Relaxed structures from a DFT study of these cases:
- MoCl5 adsorbed on bare TiC(100)
- the reaction MoCl5 → MoCl4* + Cl* on bare TiC(100)

They can include metastable forms and reference structures, such as a clean host or a free molecule. Learned potentials proposed many of the starting structures, and made any amorphous part.

A slab (C52Cl5MoTi52, net moment 1.2 μB), relaxed in r2SCAN+rVV10 with the first 52 atoms held:
110
Lattice="11.0156 0 0 0 11.0156 0 0 0 25" pbc="T T F"
C 0 0 6
Ti 2.118 0.424 6
C 4.237 0.847 6
Ti 6.355 1.271 6
C 8.474 1.695 6
Ti 10.592 2.118 6
C 1.695 2.542 6
Ti 3.813 2.966 6
C 5.932 3.389 6
Ti 8.05 3.813 6
C 10.168 4.237 6
Ti 1.271 4.66 6
C 3.389 5.084 6
Ti 5.508 5.508 6
C 7.626 5.932 6
Ti 9.745 6.355 6
C 0.847 6.779 6
Ti 2.966 7.203 6
C 5.084 7.626 6
Ti 7.203 8.05 6
C 9.321 8.474 6
Ti 0.424 8.897 6
C 2.542 9.321 6
Ti 4.66 9.745 6
C 6.779 10.168 6
Ti 8.897 10.592 6
Ti 0 0 8.16
C 2.118 0.424 8.16
Ti 4.237 0.847 8.16
C 6.355 1.271 8.16
Ti 8.474 1.695 8.16
C 10.592 2.118 8.16
Ti 1.695 2.542 8.16
C 3.813 2.966 8.16
Ti 5.932 3.389 8.16
C 8.05 3.813 8.16
Ti 10.168 4.237 8.16
C 1.271 4.66 8.16
Ti 3.389 5.084 8.16
C 5.508 5.508 8.16
Ti 7.626 5.932 8.16
C 9.745 6.355 8.16
Ti 0.847 6.779 8.16
C 2.966 7.203 8.16
Ti 5.084 7.626 8.16
C 7.203 8.05 8.16
Ti 9.321 8.474 8.16
C 0.424 8.897 8.16
Ti 2.542 9.321 8.16
C 4.66 9.745 8.16
Ti 6.779 10.168 8.16
C 8.897 10.592 8.16
Ti 2.105 0.408 10.326
C 4.239 0.848 10.31
Ti 6.352 1.271 10.288
C 8.473 1.697 10.31
Ti 10.593 2.112 10.296
C 1.693 2.545 10.31
Ti 3.813 2.969 10.287
C 5.932 3.39 10.309
Ti 8.05 3.81 10.288
C 10.17 4.234 10.31
Ti 1.271 4.666 10.295
C 3.39 5.082 10.31
Ti 5.511 5.507 10.287
C 7.624 5.931 10.31
Ti 9.758 6.371 10.326
C 0.845 6.791 10.339
Ti 2.95 7.216 10.326
C 5.087 7.628 10.31
Ti 7.208 8.051 10.295
C 9.333 8.476 10.34
Ti 0.424 8.898 10.34
C 2.53 9.318 10.339
Ti 4.654 9.744 10.296
C 6.776 10.167 10.31
Ti 8.913 10.579 10.326
C 0.003 11.004 10.34
Ti 4.24 0.866 12.386
Ti 8.455 1.698 12.386
Ti 1.708 2.554 12.385
Ti 5.932 3.39 12.392
Ti 10.156 4.225 12.386
Ti 3.408 5.081 12.386
Ti 7.623 5.914 12.386
Ti 5.097 7.614 12.386
Ti 6.767 10.181 12.385
Ti 10.999 0.081 12.525
C 2.149 0.462 12.461
C 6.353 1.279 12.483
C 10.584 2.14 12.471
C 3.82 2.967 12.482
C 8.042 3.812 12.482
C 1.279 4.638 12.471
C 5.509 5.5 12.483
C 9.713 6.317 12.461
Ti 0.864 6.698 12.526
C 3.004 7.171 12.461
C 7.181 8.042 12.471
Ti 9.241 8.457 12.525
Ti 2.623 9.337 12.526
C 4.682 9.753 12.471
C 8.859 10.623 12.461
C 0.424 8.897 12.74
Mo 0.423 8.897 14.765
Cl 10.979 0.236 14.975
Cl 0.881 6.543 14.975
Cl 9.085 8.438 14.975
Cl 2.777 9.356 14.975
Cl 0.42 8.897 17.146

A slab (C52Cl5MoTi52, net moment 1.2 μB), relaxed in r2SCAN+rVV10 with the first 52 atoms held:
110
Lattice="11.0156 0 0 0 11.0156 0 0 0 25" pbc="T T F"
C 0 0 6
Ti 2.118 0.424 6
C 4.237 0.847 6
Ti 6.355 1.271 6
C 8.474 1.695 6
Ti 10.592 2.118 6
C 1.695 2.542 6
Ti 3.813 2.966 6
C 5.932 3.389 6
Ti 8.05 3.813 6
C 10.168 4.237 6
Ti 1.271 4.66 6
C 3.389 5.084 6
Ti 5.508 5.508 6
C 7.626 5.932 6
Ti 9.745 6.355 6
C 0.847 6.779 6
Ti 2.966 7.203 6
C 5.084 7.626 6
Ti 7.203 8.05 6
C 9.321 8.474 6
Ti 0.424 8.897 6
C 2.542 9.321 6
Ti 4.66 9.745 6
C 6.779 10.168 6
Ti 8.897 10.592 6
Ti 0 0 8.16
C 2.118 0.424 8.16
Ti 4.237 0.847 8.16
C 6.355 1.271 8.16
Ti 8.474 1.695 8.16
C 10.592 2.118 8.16
Ti 1.695 2.542 8.16
C 3.813 2.966 8.16
Ti 5.932 3.389 8.16
C 8.05 3.813 8.16
Ti 10.168 4.237 8.16
C 1.271 4.66 8.16
Ti 3.389 5.084 8.16
C 5.508 5.508 8.16
Ti 7.626 5.932 8.16
C 9.745 6.355 8.16
Ti 0.847 6.779 8.16
C 2.966 7.203 8.16
Ti 5.084 7.626 8.16
C 7.203 8.05 8.16
Ti 9.321 8.474 8.16
C 0.424 8.897 8.16
Ti 2.542 9.321 8.16
C 4.66 9.745 8.16
Ti 6.779 10.168 8.16
C 8.897 10.592 8.16
Ti 2.12 0.416 10.314
C 4.233 0.847 10.3
Ti 6.353 1.274 10.29
C 8.477 1.688 10.323
Ti 10.593 2.117 10.295
C 1.697 2.549 10.308
Ti 3.812 2.974 10.274
C 5.931 3.395 10.297
Ti 8.048 3.815 10.278
C 10.17 4.231 10.312
Ti 1.274 4.66 10.283
C 3.393 5.08 10.304
Ti 5.511 5.503 10.279
C 7.625 5.924 10.309
Ti 9.756 6.357 10.315
C 0.848 6.786 10.342
Ti 2.957 7.209 10.317
C 5.094 7.626 10.309
Ti 7.204 8.046 10.295
Ti 0.422 8.898 10.329
C 2.539 9.319 10.343
Ti 4.657 9.741 10.28
C 6.785 10.165 10.324
Ti 8.894 10.594 10.322
C 9.33 8.483 10.376
C 11.007 11.003 10.375
Ti 4.246 0.882 12.365
C 6.301 1.315 12.42
Ti 8.445 1.756 12.404
Ti 1.725 2.566 12.379
Ti 5.919 3.389 12.372
Ti 10.16 4.221 12.382
Ti 3.418 5.078 12.376
Ti 7.612 5.894 12.381
Ti 5.098 7.596 12.379
Ti 6.717 10.168 12.402
Ti 0.072 0.13 12.512
C 2.152 0.465 12.466
C 10.601 2.136 12.495
C 3.819 2.971 12.48
C 8.046 3.806 12.485
C 1.283 4.641 12.474
C 5.511 5.499 12.481
C 9.721 6.301 12.471
Ti 0.888 6.653 12.483
C 3.022 7.164 12.453
C 7.192 8.026 12.492
Ti 9.227 8.357 12.511
Ti 2.67 9.333 12.483
C 4.684 9.747 12.474
C 8.894 10.594 12.62
C 0.456 8.874 12.711
Cl 8.163 0.067 14.256
Mo 0.518 8.834 14.578
Cl 0.978 6.56 15.043
Cl 2.798 9.287 15.037
Cl 0.15 0.107 15.089
Cl 9.278 8.293 15.088

A slab (C52Cl5MoTi52, net moment 1.2 μB), relaxed in r2SCAN+rVV10 with the first 52 atoms held:
110
Lattice="11.0156 0 0 0 11.0156 0 0 0 25" pbc="T T F"
C 0 0 6
Ti 2.118 0.424 6
C 4.237 0.847 6
Ti 6.355 1.271 6
C 8.474 1.695 6
Ti 10.592 2.118 6
C 1.695 2.542 6
Ti 3.813 2.966 6
C 5.932 3.389 6
Ti 8.05 3.813 6
C 10.168 4.237 6
Ti 1.271 4.66 6
C 3.389 5.084 6
Ti 5.508 5.508 6
C 7.626 5.932 6
Ti 9.745 6.355 6
C 0.847 6.779 6
Ti 2.966 7.203 6
C 5.084 7.626 6
Ti 7.203 8.05 6
C 9.321 8.474 6
Ti 0.424 8.897 6
C 2.542 9.321 6
Ti 4.66 9.745 6
C 6.779 10.168 6
Ti 8.897 10.592 6
Ti 0 0 8.16
C 2.118 0.424 8.16
Ti 4.237 0.847 8.16
C 6.355 1.271 8.16
Ti 8.474 1.695 8.16
C 10.592 2.118 8.16
Ti 1.695 2.542 8.16
C 3.813 2.966 8.16
Ti 5.932 3.389 8.16
C 8.05 3.813 8.16
Ti 10.168 4.237 8.16
C 1.271 4.66 8.16
Ti 3.389 5.084 8.16
C 5.508 5.508 8.16
Ti 7.626 5.932 8.16
C 9.745 6.355 8.16
Ti 0.847 6.779 8.16
C 2.966 7.203 8.16
Ti 5.084 7.626 8.16
C 7.203 8.05 8.16
Ti 9.321 8.474 8.16
C 0.424 8.897 8.16
Ti 2.542 9.321 8.16
C 4.66 9.745 8.16
Ti 6.779 10.168 8.16
C 8.897 10.592 8.16
C 0.002 0.001 10.31
Ti 2.115 0.424 10.288
C 4.236 0.85 10.31
Ti 6.356 1.265 10.296
C 8.472 1.698 10.31
Ti 10.592 2.122 10.288
C 1.695 2.542 10.309
Ti 3.813 2.963 10.288
C 5.933 3.386 10.31
Ti 8.049 3.819 10.296
C 10.169 4.235 10.31
Ti 1.274 4.66 10.288
C 3.387 5.083 10.31
Ti 5.521 5.524 10.327
C 7.624 5.943 10.34
Ti 9.729 6.369 10.327
C 0.85 6.78 10.31
Ti 2.972 7.203 10.296
C 5.096 7.629 10.34
Ti 7.203 8.05 10.34
C 9.309 8.471 10.34
Ti 0.418 8.897 10.296
C 2.539 9.319 10.31
Ti 4.676 9.731 10.327
C 6.782 10.157 10.34
Ti 8.884 10.576 10.327
Ti 0.004 0.018 12.386
Ti 4.219 0.851 12.386
Ti 8.486 1.707 12.386
Ti 1.695 2.542 12.392
Ti 5.919 3.377 12.385
Ti 10.187 4.233 12.386
Ti 3.386 5.066 12.386
Ti 0.86 6.766 12.386
Ti 2.529 9.334 12.386
C 2.117 0.432 12.482
C 6.347 1.293 12.471
C 10.6 2.12 12.483
C 3.805 2.964 12.483
C 8.058 3.791 12.47
C 1.272 4.653 12.483
C 5.476 5.47 12.461
Ti 7.643 5.851 12.526
C 9.783 6.324 12.461
C 2.944 7.195 12.47
Ti 5.003 7.609 12.526
Ti 9.402 8.491 12.526
C 0.446 8.905 12.47
C 4.622 9.776 12.461
Ti 6.762 10.249 12.526
C 8.929 10.63 12.461
C 7.203 8.05 12.74
Mo 7.203 8.05 14.765
Cl 7.662 5.695 14.975
Cl 4.848 7.591 14.975
Cl 9.557 8.509 14.975
Cl 6.744 10.404 14.975
Cl 7.203 8.051 17.146
